Relaxed crystal structures

Mo3S3I (R-3), relaxed in r2SCAN+rVV10:
{"group": "R-3", "cell": {"a": 9.635, "c": 10.482}, "sites": [["Mo", "18f", 0.0127, 0.1697, 0.3942], ["S", "18f", 0.0286, 0.3901, 0.2582], ["I", "6c", 0, 0, 0.1759]]}

GeMo4S8 (F-43m), relaxed in r2SCAN+rVV10:
{"group": "F-43m", "cell": {"a": 9.738}, "sites": [["Mo", "16e", 0.1008, 0.1008, 0.1008], ["S", "16e", 0.8655, 0.8655, 0.8655], ["S", "16e", 0.3655, 0.3655, 0.3655], ["Ge", "4b", 0.5, 0.5, 0.5]]}

Mo3S7Cl4 (P21/c), relaxed in r2SCAN+rVV10:
{"group": "P2_1/c", "cell": {"a": 9.395, "b": 12.113, "c": 13.901, "beta": 123.32}, "sites": [["Mo", "4e", 0.0981, 0.1626, 0.2755], ["Mo", "4e", 0.1413, 0.1163, 0.7818], ["Mo", "4e", 0.3799, 0.2472, 0.2927], ["S", "4e", 0.0914, 0.2158, 0.9083], ["S", "4e", 0.096, 0.2321, 0.6331], ["S", "4e", 0.1226, 0.7047, 0.7528], ["S", "4e", 0.3193, 0.0456, 0.2783], ["S", "4e", 0.3848, 0.1212, 0.4273], ["S", "4e", 0.3997, 0.047, 0.7925], ["S", "4e", 0.436, 0.1193, 0.9356], ["Cl", "4e", 0.0301, 0.0164, 0.3766], ["Cl", "4e", 0.1256, 0.5513, 0.3888], ["Cl", "4e", 0.3121, 0.7154, 0.0931], ["Cl", "4e", 0.4343, 0.2383, 0.1367]]}
